Relaxed structures from a DFT study of a free-standing (001) film of 12 cation layers cut from monoclinic (P21/c) ZrO2; bare

They can include metastable forms, forms that only their symmetry keeps from distorting, and reference structures, such as a clean host or a free molecule. Many lattices were held, and may come from another functional. Learned potentials proposed many of the starting structures, and made any amorphous part.

A film (48 O and 24 Zr atoms), relaxed in r2SCAN+rVV10:
72
Lattice="5.1297 0 0 0 5.2336 0 0 0 45" pbc="T T F"
O 4.14 1.516 6.989
O 1.333 4.197 7.329
Zr 2.911 0.237 7.9
Zr 0.161 2.788 8.134
O 1.667 1.55 8.652
O 3.709 3.91 9.048
O 4.059 1.221 9.572
O 0.911 3.549 10.089
Zr 2.585 2.389 10.489
Zr 4.855 5.002 10.856
O 1.373 0.942 11.249
O 3.271 3.91 11.811
O 3.721 1.36 12.152
O 0.473 4.322 12.781
Zr 2.177 0.23 13.115
Zr 4.413 2.835 13.517
O 0.984 1.717 13.845
O 2.842 3.952 14.49
O 3.319 1.263 14.758
O 0.032 3.495 15.445
Zr 1.757 2.392 15.74
Zr 3.986 5.014 16.152
O 0.581 0.87 16.446
O 2.415 3.891 17.136
O 2.903 1.352 17.372
O 4.727 4.375 18.088
Zr 1.336 0.221 18.362
Zr 3.561 2.836 18.778
O 0.169 1.762 19.052
O 1.99 3.962 19.766
O 2.483 1.264 19.991
O 4.298 3.462 20.717
Zr 0.912 2.393 20.982
Zr 3.137 5.012 21.4
O 4.882 0.842 21.663
O 1.566 3.88 22.39
O 2.062 1.346 22.609
O 3.875 4.384 23.336
Zr 0.49 0.214 23.6
Zr 2.716 2.832 24.018
O 4.46 1.764 24.282
O 1.145 3.962 25.009
O 1.638 1.264 25.233
O 3.459 3.464 25.948
Zr 0.068 2.392 26.222
Zr 2.293 5.005 26.638
O 4.03 0.853 26.911
O 0.723 3.876 27.627
O 1.212 1.338 27.864
O 3.045 4.359 28.555
Zr 4.77 0.216 28.848
Zr 1.868 2.837 29.26
O 3.593 1.735 29.554
O 0.306 3.967 30.242
O 0.782 1.279 30.51
O 2.64 3.514 31.155
Zr 4.34 2.395 31.483
Zr 1.446 5.001 31.885
O 3.151 0.908 32.219
O 5.032 3.87 32.848
O 0.353 1.321 33.188
O 2.251 4.289 33.751
Zr 3.899 0.229 34.144
Zr 1.039 2.842 34.511
O 2.713 1.682 34.911
O 4.695 4.011 35.428
O 5.045 1.322 35.952
O 1.957 3.682 36.348
Zr 3.463 2.444 36.866
Zr 0.714 4.995 37.1
O 2.291 1.035 37.671
O 4.614 3.716 38.011
